Relaxed structures: Fm-3m Au(111) on P4/mbm RbAlF4(001)

14 cells of Au(111) on 4 of RbAlF4(001), with [1-21] along [100]; the film is strained by +0.8% and −0.3% in the plane and −0.4% along its normal. The learned potential PET-MAD placed the film on the substrate, for up to three pairs of terminations. DFT then relaxed up to 6 Å on each side of the interface, with the rest of the substrate held and the rest of the film rigid, and the same atoms of each slab alone.

The interface (Al24Au70F96Rb24), relaxed in r2SCAN+rVV10:
214
Lattice="5.0745 0 0 0 20.298 0 0 0 44.8" pbc="T T F"
Rb 5.069 2.533 7.13
Rb 5.069 7.608 7.13
Rb 5.069 12.682 7.13
Rb 5.069 17.757 7.13
F 2.532 2.54 7.928
F 5.064 5.07 7.927
F 2.532 7.615 7.928
F 5.064 10.145 7.927
F 2.532 12.689 7.928
F 5.064 15.219 7.927
F 2.532 17.764 7.928
F 5.064 20.294 7.927
Al 5.068 -0.001 9.696
F 1.499 1.03 9.696
F 4.051 1.52 9.692
Al 2.531 2.537 9.697
F 1.009 3.552 9.695
F 3.562 4.043 9.706
Al 5.068 5.074 9.696
F 1.499 6.105 9.696
F 4.051 6.595 9.692
Al 2.531 7.612 9.697
F 1.009 8.627 9.695
F 3.562 9.117 9.706
Al 5.068 10.148 9.696
F 1.499 11.18 9.696
F 4.051 11.669 9.692
Al 2.531 12.686 9.697
F 1.009 13.701 9.695
F 3.562 14.192 9.706
Al 5.068 15.223 9.696
F 1.499 16.254 9.696
F 4.051 16.743 9.692
Al 2.531 17.761 9.697
F 1.009 18.776 9.695
F 3.562 19.266 9.706
F 5.071 0.003 11.458
F 2.53 2.534 11.459
F 5.071 5.077 11.458
F 2.53 7.608 11.459
F 5.071 10.152 11.458
F 2.53 12.683 11.459
F 5.071 15.226 11.458
F 2.53 17.757 11.459
Rb 2.537 0 12.845
Rb 0 2.537 12.845
Rb 2.537 5.074 12.845
Rb 0 7.612 12.845
Rb 2.537 10.149 12.845
Rb 0 12.686 12.845
Rb 2.537 15.223 12.845
Rb 0 17.761 12.845
F 0 0 14.199
F 2.537 2.537 14.199
F 0 5.074 14.199
F 2.537 7.612 14.199
F 0 10.149 14.199
F 2.537 12.686 14.199
F 0 15.223 14.199
F 2.537 17.761 14.199
Al 0 0 15.961
F 1.515 1.022 15.961
F 4.053 1.515 15.961
Al 2.537 2.537 15.961
F 1.022 3.559 15.961
F 3.559 4.053 15.961
Al 0 5.074 15.961
F 1.515 6.096 15.961
F 4.053 6.59 15.961
Al 2.537 7.612 15.961
F 1.022 8.634 15.961
F 3.559 9.127 15.961
Al 0 10.149 15.961
F 1.515 11.171 15.961
F 4.053 11.664 15.961
Al 2.537 12.686 15.961
F 1.022 13.708 15.961
F 3.559 14.201 15.961
Al 0 15.223 15.961
F 1.515 16.245 15.961
F 4.053 16.739 15.961
Al 2.537 17.761 15.961
F 1.022 18.783 15.961
F 3.559 19.276 15.961
F 0 0 17.724
F 2.537 2.537 17.724
F 0 5.074 17.724
F 2.537 7.612 17.724
F 0 10.149 17.724
F 2.537 12.686 17.724
F 0 15.223 17.724
F 2.537 17.761 17.724
Rb 2.537 0 19.078
Rb 0 2.537 19.078
Rb 2.537 5.074 19.078
Rb 0 7.612 19.078
Rb 2.537 10.149 19.078
Rb 0 12.686 19.078
Rb 2.537 15.223 19.078
Rb 0 17.761 19.078
F 0 0 20.445
F 2.532 2.538 20.446
F 0.001 5.072 20.445
F 2.534 7.612 20.444
F 5.073 10.15 20.445
F 2.539 12.686 20.446
F 5.072 15.224 20.445
F 2.537 17.761 20.445
Al 5.072 0 22.21
F 1.522 1.014 22.205
F 4.041 1.506 22.191
Al 2.535 2.538 22.21
F 1.029 3.568 22.201
F 3.548 4.062 22.201
Al 5.072 5.075 22.21
F 1.521 6.089 22.205
F 4.042 6.581 22.191
Al 2.536 7.612 22.209
F 1.031 8.643 22.195
F 3.55 9.136 22.203
Al 0 10.149 22.21
F 1.524 11.162 22.202
F 4.042 11.654 22.199
Al 2.536 12.686 22.211
F 1.03 13.717 22.192
F 3.551 14.21 22.206
Al 0 15.224 22.21
F 1.523 16.237 22.201
F 4.043 16.73 22.197
Al 2.536 17.761 22.21
F 1.03 18.792 22.195
F 3.549 19.285 22.201
F 5.069 0 23.972
F 2.539 2.537 23.973
F 5.066 5.079 23.972
F 2.538 7.611 23.972
F 0.001 10.147 23.973
F 2.534 12.687 23.974
F 0.004 15.223 23.973
F 2.536 17.761 23.973
Rb 2.53 -0.001 24.756
Rb 2.527 5.074 24.756
Rb 2.54 10.148 24.756
Rb 2.542 15.224 24.756
Au 1.261 1.039 28.084
Au 3.798 2.486 28.061
Au 1.262 3.932 28.082
Au 3.814 5.387 28.095
Au 1.268 6.837 28.068
Au 3.799 8.284 28.066
Au 1.254 9.733 28.094
Au 3.806 11.188 28.083
Au 1.27 12.635 28.061
Au 3.805 14.081 28.081
Au 1.253 15.536 28.095
Au 3.799 16.986 28.067
Au 1.269 18.432 28.066
Au 3.813 19.881 28.094
Au 2.961 1.038 30.454
Au 0.418 2.485 30.456
Au 2.961 3.932 30.454
Au 0.429 5.386 30.458
Au 2.959 6.837 30.454
Au 0.419 8.281 30.456
Au 2.962 9.733 30.454
Au 0.424 11.187 30.457
Au 2.957 12.634 30.454
Au 0.423 14.08 30.457
Au 2.962 15.535 30.454
Au 0.419 16.987 30.456
Au 2.958 18.431 30.454
Au 0.428 19.881 30.458
Au 4.658 1.034 32.796
Au 2.121 2.484 32.796
Au 4.658 3.934 32.796
Au 2.121 5.384 32.796
Au 4.658 6.834 32.796
Au 2.121 8.284 32.796
Au 4.658 9.733 32.796
Au 2.121 11.183 32.796
Au 4.658 12.633 32.796
Au 2.121 14.083 32.796
Au 4.658 15.533 32.796
Au 2.121 16.983 32.796
Au 4.658 18.433 32.796
Au 2.121 19.882 32.796
Au 1.274 1.03 35.157
Au 3.811 2.48 35.157
Au 1.274 3.929 35.157
Au 3.811 5.379 35.157
Au 1.274 6.829 35.157
Au 3.811 8.279 35.157
Au 1.274 9.729 35.157
Au 3.811 11.179 35.157
Au 1.274 12.628 35.157
Au 3.811 14.078 35.157
Au 1.274 15.528 35.157
Au 3.811 16.978 35.157
Au 1.274 18.428 35.157
Au 3.811 19.878 35.157
Au 2.965 1.03 37.573
Au 0.428 2.48 37.573
Au 2.965 3.93 37.573
Au 0.428 5.38 37.573
Au 2.965 6.83 37.573
Au 0.428 8.28 37.573
Au 2.965 9.729 37.573
Au 0.428 11.179 37.573
Au 2.965 12.629 37.573
Au 0.428 14.079 37.573
Au 2.965 15.529 37.573
Au 0.428 16.979 37.573
Au 2.965 18.429 37.573
Au 0.428 19.878 37.573

The strained slab of Fm-3m Au(111) alone (Au70), relaxed in r2SCAN+rVV10:
70
Lattice="5.0745 0 0 0 20.298 0 0 0 23.04" pbc="T T F"
Au 1.252 1.032 6.816
Au 3.789 2.482 6.816
Au 1.252 3.932 6.815
Au 3.789 5.381 6.815
Au 1.253 6.831 6.815
Au 3.79 8.281 6.815
Au 1.253 9.731 6.816
Au 3.79 11.181 6.816
Au 1.253 12.63 6.816
Au 3.79 14.08 6.815
Au 1.254 15.53 6.815
Au 3.791 16.98 6.815
Au 1.253 18.43 6.816
Au 3.789 19.88 6.816
Au 2.945 1.03 9.19
Au 0.407 2.48 9.19
Au 2.944 3.93 9.19
Au 0.407 5.38 9.19
Au 2.945 6.829 9.19
Au 0.407 8.279 9.19
Au 2.945 9.729 9.19
Au 0.407 11.179 9.19
Au 2.945 12.629 9.19
Au 0.407 14.078 9.19
Au 2.945 15.528 9.19
Au 0.407 16.978 9.19
Au 2.945 18.428 9.19
Au 0.408 19.878 9.19
Au 4.638 1.028 11.529
Au 2.101 2.478 11.529
Au 4.638 3.928 11.529
Au 2.101 5.378 11.529
Au 4.638 6.828 11.529
Au 2.101 8.278 11.529
Au 4.638 9.727 11.529
Au 2.101 11.177 11.529
Au 4.638 12.627 11.529
Au 2.101 14.077 11.529
Au 4.638 15.527 11.529
Au 2.101 16.977 11.529
Au 4.638 18.427 11.529
Au 2.101 19.877 11.529
Au 1.254 1.024 13.889
Au 3.791 2.474 13.889
Au 1.254 3.924 13.889
Au 3.791 5.373 13.889
Au 1.254 6.823 13.889
Au 3.791 8.273 13.889
Au 1.254 9.723 13.889
Au 3.791 11.173 13.889
Au 1.254 12.623 13.889
Au 3.791 14.072 13.889
Au 1.254 15.522 13.889
Au 3.791 16.972 13.889
Au 1.254 18.422 13.889
Au 3.791 19.872 13.889
Au 2.945 1.024 16.306
Au 0.408 2.474 16.306
Au 2.945 3.924 16.306
Au 0.408 5.374 16.306
Au 2.945 6.824 16.306
Au 0.408 8.274 16.306
Au 2.945 9.724 16.306
Au 0.408 11.173 16.306
Au 2.945 12.623 16.306
Au 0.408 14.073 16.306
Au 2.945 15.523 16.306
Au 0.408 16.973 16.306
Au 2.945 18.423 16.306
Au 0.408 19.873 16.306
